Relaxed structures from a DFT study of a C vacancy near the interface of SiO2 on the polar faces of 4H-SiC

They can include metastable forms and reference structures, such as a clean host or a free molecule. Learned potentials proposed many of the starting structures, and made any amorphous part.

A periodic cell (C90H8O63Si120, charge -2), relaxed in r2SCAN:
281
Lattice="11.0972 0 0 -0.4268 11.089 0 -0.8096 0.6209 25.9901" pbc="T T T"
C 4.159 4.658 0.429
C 4.953 1.684 0.647
C 1.935 2.417 0.635
C 3.255 7.725 0.583
C 10.012 3.082 0.713
Si 0.688 3.813 0.672
C 6.214 6.895 0.686
C 8.316 9.055 0.711
C 2.335 10.597 0.75
C 10.871 0.149 0.762
C 7.976 1.062 0.771
C 7.088 3.92 0.777
C 9.316 6.062 0.826
C 0.224 8.307 0.835
C 5.347 9.884 0.771
Si 3.626 2.98 1.209
C 1.296 5.45 1.233
Si 2.977 5.952 1.159
Si 5.792 5.151 1.277
Si 7.932 7.326 1.343
Si 4.933 8.153 1.312
Si 1.936 8.83 1.342
Si 7.067 10.357 1.291
Si 1.474 0.734 1.363
Si 6.615 2.214 1.363
Si 8.796 4.334 1.399
Si 10.025 9.525 1.387
Si 4.048 11.091 1.355
Si 9.672 1.43 1.491
Si -0.083 6.584 1.53
C 3.556 3.056 3.143
C 6.564 2.187 3.246
C 5.755 5.141 3.173
C 7.878 7.345 3.232
C 4.912 8.15 3.191
C 1.933 8.71 3.236
C 7.039 10.341 3.203
C 4.01 11.093 3.237
C 1.464 0.681 3.251
C 9.584 1.411 3.329
C 0.537 3.599 3.341
C 8.713 4.371 3.271
C 10.004 9.543 3.27
C -0.286 6.595 3.372
Si 4.376 6.373 3.616
Si 3.149 1.267 3.837
Si 5.272 3.45 3.822
Si 2.132 4.29 3.841
Si 7.434 5.619 3.845
Si 6.597 8.597 3.826
Si 3.601 9.324 3.846
Si 6.156 0.459 3.852
Si 0.192 1.939 3.916
Si 8.282 2.658 3.887
Si 10.423 4.826 3.896
Si 1.481 6.867 3.929
Si 9.569 7.827 3.914
Si 0.638 10.003 3.868
Si 8.73 10.783 3.891
C 5.285 3.407 5.736
C 7.417 5.62 5.749
C 4.409 6.363 5.669
C 6.571 8.583 5.735
C 6.15 0.438 5.753
C 3.162 1.204 5.755
C 0.173 1.889 5.818
C 8.276 2.651 5.779
C 2.311 4.144 5.78
C 10.401 4.875 5.805
C 1.457 7.088 5.815
C 9.554 7.838 5.801
C 3.588 9.326 5.752
C 0.611 10.041 5.775
C 8.706 10.774 5.784
Si 5.689 5.146 6.322
Si 4.856 8.07 6.33
Si 1.459 0.685 6.396
Si 9.561 1.411 6.387
Si 6.56 2.165 6.364
Si 3.581 2.925 6.377
Si 0.606 3.64 6.37
Si 8.702 4.385 6.376
Si 2.742 5.856 6.385
Si -0.252 6.594 6.389
Si 7.84 7.348 6.364
Si 1.888 8.809 6.386
Si 9.994 9.554 6.398
Si 6.996 10.295 6.383
Si 4.012 11.049 6.371
C 5.699 5.132 8.236
C 1.463 0.685 8.303
C 9.552 1.409 8.273
C 6.557 2.146 8.262
C 3.594 2.902 8.296
C 0.616 3.642 8.274
C 8.701 4.374 8.268
C 2.742 5.86 8.302
C -0.24 6.599 8.277
C 7.838 7.349 8.252
C 4.863 8.078 8.256
C 1.89 8.818 8.293
C 9.995 9.557 8.295
C 6.994 10.297 8.289
C 4.013 11.039 8.286
Si 6.964 3.878 8.833
Si 9.137 6.129 8.837
Si 7.85 0.936 8.912
Si 4.86 1.669 8.932
Si 1.888 2.42 8.921
Si 10.015 3.125 8.856
Si 4.012 4.626 8.916
Si 1.031 5.36 8.911
Si 6.137 6.847 8.88
Si 3.169 7.582 8.915
Si 0.18 8.318 8.906
Si 8.277 9.063 8.901
Si 5.286 9.797 8.907
Si 2.313 10.54 8.917
Si -0.682 11.287 8.91
C 10.028 3.108 10.728
C 6.96 3.863 10.697
C 9.138 6.132 10.694
C 7.857 0.936 10.836
C 1.888 2.422 10.843
C 4.019 4.622 10.837
C 1.032 5.356 10.835
C 6.144 6.843 10.793
C 3.174 7.583 10.834
C 0.175 8.311 10.807
C 8.277 9.059 10.807
C 5.29 9.796 10.828
C 2.309 10.539 10.816
C -0.686 11.289 10.814
C 4.861 1.662 10.876
Si 8.708 4.367 11.111
Si 1.454 0.689 11.418
Si 5.75 5.106 11.395
Si -0.277 6.574 11.403
Si 7.86 7.313 11.393
Si 1.879 8.813 11.426
Si 9.995 9.557 11.404
Si 7.001 10.291 11.441
Si 9.567 1.439 11.458
Si 6.584 2.177 11.453
Si 3.583 2.912 11.501
Si 0.584 3.634 11.461
Si 2.745 5.857 11.458
Si 4.882 8.073 11.464
Si 4.003 11.01 11.479
C 8.718 4.348 12.84
C 1.459 0.686 13.284
C 5.797 5.09 13.284
C -0.303 6.543 13.313
C 7.882 7.282 13.298
C 1.862 8.806 13.309
C 9.998 9.569 13.282
C 7.005 10.287 13.338
C 6.601 2.185 13.397
C 0.547 3.635 13.428
C 2.767 5.869 13.374
C 4.902 8.065 13.418
C 4.003 10.99 13.411
C 9.566 1.462 13.453
C 3.566 2.928 13.476
Si 7.617 5.449 13.811
Si 8.337 2.888 13.896
Si 10.176 4.803 13.864
Si 4.537 6.309 13.932
Si 1.403 7.082 13.908
Si 9.578 7.824 13.858
Si 0.6 10.053 13.899
Si 8.711 10.786 13.945
Si 6.153 0.433 13.965
Si 3.147 1.154 13.975
Si 0.21 1.882 14.009
Si 5.33 3.421 13.971
Si 2.234 4.202 14.045
Si 6.644 8.536 13.974
Si 3.541 9.226 14.039
C 8.7 4.419 15.166
H 1.243 7.155 15.356
O 9.523 7.951 15.493
O 6.052 0.414 15.585
O 2.946 1.027 15.613
O 5.496 3.629 15.609
O 4.781 6.174 15.568
O 6.972 8.568 15.614
O 0.654 10.213 15.552
O 8.715 10.523 15.583
O 0.421 1.663 15.677
O 1.997 4.479 15.669
O 3.32 8.954 15.665
Si 8.471 9.01 16.145
Si 1.52 0.542 16.241
H 8.681 4.459 16.252
Si 5.183 4.923 16.529
Si 6.227 0.719 17.142
H 10.398 1.735 17.08
Si 2.398 5.136 17.099
O 2.433 6.752 17.103
Si 3.083 8.242 17.116
O 7.448 1.76 17.313
O 3.881 4.586 17.428
O 4.889 1.417 17.745
O 6.28 5.283 17.658
O 8.748 8.944 17.713
O 4.551 8.155 17.778
O 1.21 11.483 17.844
O 10.014 1.495 17.937
O 6.096 10.378 17.862
O 2.109 9.099 18.085
O 1.495 4.571 18.313
Si 8.608 2.114 18.383
O 8.72 3.737 18.513
Si 5.584 9.043 18.633
O 8.949 6.448 18.683
Si 8.395 7.956 18.941
Si 1.48 10.31 18.962
Si 4.567 2.19 19.136
O 6.781 8.041 19.055
O 3.006 2.58 19.235
Si 5.895 5.019 19.253
O 5.505 3.459 19.388
Si 8.715 5.043 19.477
Si 1.896 3.68 19.623
H 4.847 5.906 19.742
O 0.079 9.967 19.679
O 8.17 1.392 19.763
O 4.838 9.538 19.961
O 0.544 2.952 20.132
O 7.243 5.202 20.133
O 2.509 10.668 20.182
O 4.974 1.149 20.291
O 9.063 8.533 20.277
O 9.827 4.826 20.617
Si 4.066 10.75 20.68
O 2.464 4.623 20.834
Si -0.991 9.627 20.851
Si 8.684 1.117 21.273
Si -0.482 3.552 21.253
O 9.257 10.926 21.309
O 9.559 2.423 21.676
O 1.072 6.648 21.744
O -0.235 8.944 22.103
O 7.36 0.907 22.19
Si 1.691 5.202 22.156
O 4.552 10.634 22.213
O 0.467 4.143 22.429
Si 0.216 7.552 22.794
Si 5.645 11.496 23.075
O 10.007 6.679 23.207
O 2.597 5.456 23.46
O 5.229 1.534 23.814
O 8.512 4.419 24
O 1.201 7.843 24.049
O 4.224 3.704 24.18
O 5.126 6.037 24.248
O 3.991 8.243 24.244
O 2.681 1.592 24.347
O 9.649 2.036 24.284
O 6.76 8.237 24.291
O 2.325 10.122 24.254
O 8.754 10.387 24.335
O 6.201 10.623 24.289
O 0.009 11.358 24.313
Si 9.539 5.673 24.397
Si 3.761 5.175 24.573
Si 2.478 8.587 24.745
Si 4.124 2.224 24.756
Si 5.366 7.543 24.813
Si 7.372 9.674 24.856
Si 1.512 11.349 24.896
Si 9.633 11.676 24.895
Si 8.66 3.125 25.007
O -0.27 4.934 25.018
O 7.349 2.126 25.338
O 8.715 6.698 25.368
H 1.223 2.861 25.545
H 6.309 4.516 25.673
H -0.635 8.823 25.735
H 4.507 10.527 25.67

A periodic cell (C90H8O63Si120, charge -4), relaxed in r2SCAN:
281
Lattice="11.0972 0 0 -0.4268 11.089 0 -0.8096 0.6209 25.9901" pbc="T T T"
C 4.12 4.612 0.418
C 4.971 1.65 0.627
C 3.205 7.687 0.557
C 7.999 1.054 0.739
C 6.18 6.867 0.684
C 8.305 9.033 0.699
C 2.347 10.585 0.739
C 10.88 0.122 0.763
C 1.918 2.401 0.76
C 10.069 3.074 0.796
C 7.082 3.905 0.761
C 1.07 5.333 0.75
C 9.242 6.084 0.831
C 0.216 8.304 0.802
C 5.338 9.833 0.764
Si 3.656 2.919 1.234
Si 2.897 5.892 1.209
Si 6.633 2.193 1.345
Si 5.748 5.123 1.295
Si 4.884 8.098 1.337
Si 1.93 8.832 1.341
Si 7.057 10.329 1.28
Si 1.491 0.685 1.384
Si 0.675 3.623 1.413
Si 8.776 4.335 1.403
Si 7.876 7.319 1.357
Si 10.011 9.504 1.386
Si 4.066 11.055 1.358
Si 9.669 1.383 1.506
Si -0.145 6.595 1.462
C 6.621 2.145 3.226
C 3.652 2.842 3.153
C 5.677 5.091 3.159
C 7.875 7.314 3.229
C 4.828 8.05 3.185
C 1.896 8.883 3.222
C 7.038 10.297 3.19
C 4.051 11.035 3.231
C 1.472 0.693 3.259
C 9.625 1.399 3.334
C 0.681 3.656 3.283
C 8.754 4.375 3.269
C -0.149 6.59 3.308
C 10.003 9.527 3.26
Si 3.899 6.185 3.597
Si 6.18 0.425 3.845
Si 3.201 1.173 3.842
Si 5.314 3.389 3.815
Si 7.369 5.594 3.831
Si 6.531 8.524 3.815
Si 3.615 9.297 3.836
Si 0.24 1.938 3.919
Si 8.314 2.645 3.881
Si 2.478 4.185 3.869
Si 10.487 4.87 3.897
Si 1.646 7.115 3.901
Si 9.602 7.795 3.884
Si 0.62 10.052 3.872
Si 8.725 10.752 3.889
C 6.16 0.414 5.745
C 5.298 3.371 5.733
C 7.411 5.591 5.733
C 4.391 6.322 5.723
C 6.56 8.55 5.724
C 3.59 9.297 5.748
C 3.178 1.163 5.757
C 0.188 1.898 5.799
C 8.288 2.631 5.766
C 2.324 4.092 5.805
C 10.435 4.854 5.782
C 1.457 7.094 5.814
C 9.562 7.804 5.772
C 0.606 10.036 5.775
C 8.708 10.751 5.776
Si 5.674 5.127 6.323
Si 7.835 7.318 6.346
Si 4.844 8.018 6.33
Si 1.473 0.67 6.396
Si 9.567 1.394 6.38
Si 6.571 2.139 6.365
Si 3.6 2.884 6.393
Si 0.63 3.624 6.397
Si 8.707 4.368 6.356
Si 2.742 5.84 6.395
Si -0.231 6.587 6.385
Si 1.891 8.8 6.394
Si 9.997 9.528 6.389
Si 6.992 10.261 6.376
Si 4.026 11.011 6.373
C 8.709 4.358 8.246
C 5.708 5.105 8.244
C 7.843 7.327 8.24
C 1.468 0.672 8.297
C 9.562 1.392 8.264
C 6.57 2.124 8.262
C 3.605 2.879 8.302
C 0.617 3.626 8.285
C 2.731 5.839 8.312
C -0.24 6.58 8.272
C 4.865 8.059 8.264
C 1.894 8.806 8.295
C 9.995 9.535 8.282
C 6.997 10.274 8.281
C 4.023 11.017 8.284
Si 6.976 3.861 8.841
Si 9.138 6.107 8.841
Si 7.859 0.913 8.913
Si 4.871 1.646 8.938
Si 1.897 2.403 8.928
Si 10.012 3.113 8.865
Si 4.016 4.611 8.919
Si 1.031 5.346 8.927
Si 6.14 6.826 8.882
Si 3.172 7.563 8.918
Si 0.184 8.302 8.904
Si 8.279 9.043 8.897
Si 5.291 9.773 8.91
Si 2.321 10.526 8.919
Si -0.677 11.264 8.906
C 10.025 3.102 10.735
C 6.977 3.85 10.706
C 9.139 6.11 10.699
C 7.865 0.923 10.835
C 1.896 2.41 10.837
C 4.02 4.611 10.832
C 1.029 5.343 10.844
C 6.152 6.828 10.796
C 3.176 7.569 10.836
C 0.182 8.298 10.798
C 8.28 9.05 10.796
C 5.297 9.783 10.831
C 2.315 10.527 10.816
C -0.679 11.271 10.799
C 4.871 1.643 10.869
Si 8.712 4.355 11.157
Si 1.457 0.677 11.413
Si 5.757 5.083 11.405
Si -0.287 6.565 11.415
Si 7.874 7.299 11.402
Si 1.881 8.8 11.422
Si 9.998 9.539 11.398
Si 7.009 10.28 11.438
Si 9.582 1.43 11.462
Si 6.589 2.172 11.462
Si 3.595 2.898 11.495
Si 0.579 3.615 11.472
Si 2.745 5.841 11.456
Si 4.888 8.056 11.463
Si 4.009 10.998 11.476
C 8.715 4.339 12.892
C 1.466 0.666 13.28
C 5.794 5.072 13.288
C -0.306 6.536 13.313
C 7.885 7.275 13.299
C 1.861 8.788 13.309
C 10 9.564 13.279
C 7.007 10.277 13.341
C 9.574 1.45 13.434
C 6.599 2.172 13.398
C 0.549 3.619 13.425
C 2.762 5.853 13.373
C 4.903 8.049 13.421
C 4.008 10.974 13.411
C 3.563 2.912 13.468
Si 9.579 7.817 13.835
Si 5.327 3.406 13.947
Si 10.189 4.797 13.913
Si 7.606 5.451 13.871
Si 4.534 6.29 13.926
Si 1.394 7.062 13.906
Si 0.6 10.038 13.89
Si 8.717 10.785 13.934
Si 6.158 0.428 13.964
Si 3.149 1.142 13.957
Si 0.21 1.869 13.979
Si 8.34 2.86 13.951
Si 2.232 4.182 14.039
Si 6.648 8.52 13.97
Si 3.543 9.211 14.026
C 8.713 4.404 15.215
H 1.243 7.133 15.357
O 9.525 7.952 15.484
O 6.035 0.417 15.593
O 2.951 1.021 15.602
O 5.463 3.604 15.606
O 4.731 6.155 15.575
O 6.967 8.575 15.62
O 0.662 10.2 15.551
O 8.721 10.526 15.579
O 0.412 1.65 15.666
O 2.032 4.444 15.678
O 3.317 8.943 15.663
Si 8.474 9.009 16.123
Si 1.521 0.542 16.212
H 8.701 4.449 16.301
Si 5.171 4.905 16.513
H 10.363 1.719 17.031
Si 6.196 0.742 17.14
Si 2.403 5.12 17.097
O 2.425 6.739 17.126
Si 3.071 8.232 17.103
O 7.407 1.788 17.344
O 3.885 4.58 17.457
O 4.855 1.441 17.747
O 6.269 5.266 17.652
O 8.741 8.956 17.701
O 4.535 8.159 17.784
O 1.225 11.499 17.824
O 9.997 1.532 17.912
O 6.06 10.407 17.883
O 2.098 9.094 18.079
O 1.486 4.566 18.318
Si 8.596 2.145 18.374
O 8.715 3.764 18.539
Si 5.561 9.057 18.629
O 8.935 6.477 18.712
Si 8.379 7.989 18.933
Si 1.477 10.322 18.931
Si 4.536 2.203 19.142
O 6.767 8.064 19.052
Si 5.865 5.025 19.239
O 2.972 2.582 19.28
O 5.472 3.47 19.419
Si 8.686 5.071 19.494
Si 1.867 3.695 19.642
O 0.055 10.012 19.626
H 4.823 5.925 19.723
O 8.178 1.434 19.769
O 4.82 9.534 19.97
O 7.206 5.221 20.133
O 0.505 2.998 20.182
O 2.492 10.666 20.173
O 4.956 1.15 20.286
O 9.037 8.593 20.266
O 9.784 4.87 20.655
Si 4.05 10.753 20.678
Si -1.001 9.685 20.809
O 2.433 4.642 20.852
Si 8.673 1.158 21.279
Si -0.52 3.606 21.301
O 9.267 10.984 21.3
O 9.52 2.473 21.72
O 1.055 6.682 21.724
O -0.209 9.013 22.04
O 7.346 0.921 22.182
Si 1.673 5.244 22.169
O 4.542 10.648 22.21
O 0.428 4.21 22.48
Si 0.23 7.635 22.754
Si 5.635 11.507 23.076
O 9.998 6.809 23.202
O 2.584 5.493 23.462
O 5.224 1.545 23.818
O 1.22 7.946 23.979
O 4.192 3.699 24.136
O 8.889 4.474 24.096
O 5.107 6.024 24.249
O 3.988 8.236 24.228
O 2.64 1.627 24.35
O 9.799 2.05 24.314
O 6.717 8.254 24.267
O 2.406 10.169 24.262
O 8.737 10.397 24.324
O 6.203 10.644 24.286
O 0.025 11.266 24.316
Si 9.644 5.893 24.498
Si 3.738 5.162 24.584
Si 4.104 2.23 24.75
Si 2.492 8.62 24.744
Si 5.347 7.53 24.82
Si 7.356 9.67 24.852
Si 1.528 11.353 24.9
Si 9.664 11.645 24.904
Si 8.846 3.146 25.071
O 7.489 2.16 25.317
O -0.032 5.69 25.271
O 8.593 6.777 25.361
H 1.011 3.048 25.657
H 6.315 4.504 25.658
H -0.623 8.865 25.698
H 4.494 10.477 25.663

A periodic cell (C90H8O63Si120, charge -4), relaxed in r2SCAN:
281
Lattice="11.0972 0 0 -0.4268 11.089 0 -0.8096 0.6209 25.9901" pbc="T T T"
C 4.032 4.676 0.485
C 4.91 1.68 0.643
C 0.953 5.309 0.616
C 3.178 7.696 0.551
C 7.935 1.075 0.742
C 6.143 6.897 0.688
C 8.271 9.052 0.698
C 2.31 10.591 0.727
C 10.838 0.131 0.756
C 1.87 2.406 0.757
C 9.987 3.078 0.765
C 6.998 3.936 0.789
C 9.176 6.091 0.799
C 0.189 8.303 0.786
C 5.296 9.857 0.777
Si 2.667 5.932 1.15
Si 3.593 2.964 1.254
Si 5.68 5.174 1.318
Si 4.861 8.12 1.335
Si 1.908 8.83 1.339
Si 7.025 10.348 1.282
Si 1.455 0.683 1.38
Si 6.568 2.219 1.36
Si 0.595 3.612 1.376
Si 8.712 4.349 1.392
Si -0.2 6.58 1.418
Si 7.848 7.338 1.354
Si 9.992 9.505 1.376
Si 4.018 11.082 1.358
Si 9.619 1.388 1.492
C 6.56 2.189 3.239
C 3.562 2.986 3.175
C 0.55 3.563 3.249
C 5.646 5.176 3.21
C 7.896 7.33 3.23
C 4.927 8.148 3.21
C 1.961 8.76 3.192
C 10.019 9.508 3.248
C 7.046 10.339 3.189
C 4.028 11.085 3.233
C 1.464 0.651 3.254
C 9.58 1.383 3.322
C 8.696 4.367 3.26
C -0.162 6.522 3.252
Si 1.892 6.667 3.672
Si 3.164 1.228 3.847
Si 5.26 3.443 3.846
Si 7.395 5.618 3.849
Si 6.614 8.594 3.828
Si 3.611 9.324 3.839
Si 6.165 0.453 3.854
Si 0.193 1.877 3.905
Si 8.279 2.642 3.884
Si 2.208 4.244 3.884
Si 10.434 4.843 3.868
Si 4.331 6.471 3.88
Si 9.657 7.762 3.862
Si 0.669 9.957 3.852
Si 8.74 10.745 3.885
C 7.45 5.59 5.744
C 1.54 7.022 5.727
C 6.613 8.563 5.736
C 3.629 9.294 5.745
C 6.179 0.418 5.75
C 3.192 1.164 5.756
C 0.203 1.876 5.79
C 8.3 2.625 5.767
C 5.31 3.386 5.755
C 2.337 4.083 5.807
C 10.453 4.829 5.759
C 4.491 6.35 5.798
C 9.613 7.785 5.754
C 0.646 10.001 5.756
C 8.74 10.742 5.772
Si -0.16 6.559 6.335
Si 1.929 8.739 6.342
Si 1.491 0.645 6.386
Si 9.584 1.385 6.382
Si 6.587 2.14 6.375
Si 3.609 2.879 6.401
Si 0.643 3.608 6.395
Si 8.741 4.357 6.359
Si 5.744 5.117 6.379
Si 2.776 5.828 6.401
Si 7.889 7.319 6.351
Si 4.905 8.064 6.382
Si 10.035 9.509 6.375
Si 7.027 10.275 6.387
Si 4.043 11.011 6.374
C 8.738 4.35 8.247
C -0.2 6.567 8.243
C 7.878 7.324 8.24
C 1.49 0.658 8.287
C 9.584 1.386 8.264
C 6.591 2.124 8.269
C 3.628 2.874 8.305
C 0.64 3.615 8.281
C 5.745 5.101 8.27
C 2.777 5.827 8.312
C 4.903 8.067 8.286
C 1.926 8.784 8.266
C 10.025 9.525 8.27
C 7.026 10.277 8.287
C 4.047 11.013 8.283
Si 9.178 6.101 8.833
Si 7.883 0.913 8.921
Si 4.891 1.641 8.945
Si 1.918 2.392 8.927
Si 10.038 3.106 8.867
Si 7.01 3.854 8.858
Si 4.047 4.6 8.933
Si 1.063 5.338 8.92
Si 6.179 6.826 8.899
Si 3.2 7.557 8.918
Si 0.217 8.289 8.888
Si 8.31 9.041 8.898
Si 5.32 9.781 8.924
Si 2.341 10.508 8.906
Si -0.653 11.254 8.901
C 10.046 3.1 10.734
C 7.002 3.846 10.717
C 9.167 6.107 10.693
C 7.887 0.923 10.84
C 1.919 2.404 10.834
C 4.046 4.604 10.838
C 1.055 5.337 10.837
C 6.179 6.825 10.803
C 3.201 7.565 10.835
C 0.207 8.292 10.785
C 8.304 9.047 10.795
C 5.319 9.782 10.837
C 2.336 10.519 10.807
C -0.659 11.265 10.794
C 4.891 1.637 10.87
Si 8.738 4.354 11.163
Si 1.478 0.671 11.411
Si 5.783 5.078 11.416
Si -0.261 6.562 11.409
Si 7.903 7.295 11.405
Si 1.901 8.794 11.418
Si 10.024 9.533 11.394
Si 7.033 10.277 11.443
Si 9.609 1.428 11.465
Si 6.608 2.17 11.47
Si 3.617 2.892 11.501
Si 0.603 3.607 11.472
Si 2.77 5.835 11.457
Si 4.913 8.052 11.468
Si 4.027 10.995 11.476
C 8.744 4.333 12.898
C 1.492 0.658 13.277
C 5.82 5.069 13.296
C -0.279 6.532 13.308
C 7.913 7.27 13.3
C 1.885 8.781 13.307
C 10.025 9.56 13.275
C 7.031 10.273 13.345
C 9.601 1.446 13.431
C 6.623 2.167 13.403
C 0.574 3.613 13.423
C 2.786 5.847 13.374
C 4.926 8.045 13.424
C 4.031 10.968 13.411
C 3.586 2.907 13.472
Si 9.606 7.812 13.832
Si 5.35 3.401 13.949
Si 10.22 4.795 13.921
Si 7.636 5.445 13.874
Si 4.556 6.285 13.927
Si 1.419 7.055 13.905
Si 0.625 10.033 13.887
Si 8.742 10.783 13.934
Si 6.18 0.422 13.968
Si 3.172 1.136 13.958
Si 0.234 1.864 13.971
Si 8.365 2.851 13.96
Si 2.254 4.177 14.041
Si 6.673 8.515 13.969
Si 3.565 9.206 14.029
C 8.744 4.399 15.22
H 1.265 7.127 15.355
O 9.554 7.948 15.483
O 0.683 10.194 15.548
O 6.037 0.409 15.597
O 2.969 1.015 15.604
O 5.481 3.601 15.61
O 4.748 6.152 15.579
O 6.993 8.569 15.618
O 8.749 10.521 15.578
O 0.428 1.643 15.661
O 2.055 4.436 15.683
O 3.333 8.942 15.669
Si 8.5 9.004 16.119
Si 1.535 0.538 16.209
H 8.733 4.445 16.307
Si 5.186 4.901 16.515
H 10.361 1.707 17.041
Si 6.193 0.746 17.142
Si 2.419 5.118 17.101
O 2.439 6.737 17.128
Si 3.074 8.233 17.107
O 7.407 1.79 17.339
O 3.902 4.578 17.464
O 4.854 1.453 17.749
O 6.282 5.267 17.656
O 8.757 8.955 17.699
O 4.532 8.168 17.804
O 1.231 11.499 17.823
O 9.993 1.527 17.922
O 6.055 10.415 17.894
O 2.088 9.09 18.079
O 1.504 4.573 18.329
Si 8.59 2.143 18.375
O 8.712 3.762 18.541
Si 5.566 9.064 18.642
O 8.938 6.475 18.704
Si 8.386 7.988 18.927
Si 1.476 10.323 18.932
O 6.775 8.069 19.05
Si 4.543 2.21 19.148
Si 5.87 5.029 19.241
O 2.983 2.598 19.307
O 5.484 3.473 19.428
Si 8.687 5.072 19.49
O 0.057 10.027 19.642
Si 1.872 3.708 19.66
H 4.826 5.927 19.722
O 8.156 1.435 19.767
O 4.84 9.536 19.995
O 7.21 5.23 20.136
O 0.51 3 20.186
O 2.501 10.664 20.168
O 4.965 1.151 20.285
O 9.047 8.585 20.263
O 9.785 4.869 20.649
Si 4.053 10.757 20.683
Si 10.086 9.692 20.812
O 2.413 4.659 20.881
Si 8.649 1.161 21.278
Si -0.529 3.6 21.295
O 9.233 10.98 21.297
O 9.511 2.469 21.707
O 1.004 6.685 21.747
O -0.232 9.029 22.057
O 7.323 0.945 22.193
Si 1.633 5.253 22.192
O 4.521 10.671 22.225
O 0.4 4.203 22.49
Si 0.166 7.638 22.767
Si 5.603 11.548 23.086
O 9.904 6.828 23.167
O 2.519 5.523 23.5
O 5.179 1.597 23.806
O 8.744 4.465 24.043
O 1.145 7.933 24.014
O 4.114 3.738 24.193
O 3.938 8.253 24.213
O 2.336 10.167 24.24
O 2.607 1.632 24.343
O 9.703 2.054 24.305
O 5.046 6.043 24.284
O 6.654 8.293 24.258
O 8.695 10.406 24.316
O 6.161 10.695 24.312
O -0.022 11.308 24.305
Si 9.512 5.88 24.432
Si 3.665 5.205 24.63
Si 2.44 8.624 24.735
Si 4.055 2.253 24.762
Si 5.295 7.559 24.821
Si 7.31 9.698 24.851
Si 1.483 11.363 24.89
Si 9.613 11.661 24.897
Si 8.745 3.155 25.046
O -0.172 5.598 25.18
O 7.387 2.185 25.318
O 8.49 6.766 25.323
H 0.986 3.04 25.652
H 6.211 4.549 25.685
H -0.641 8.88 25.681
H 4.452 10.494 25.676
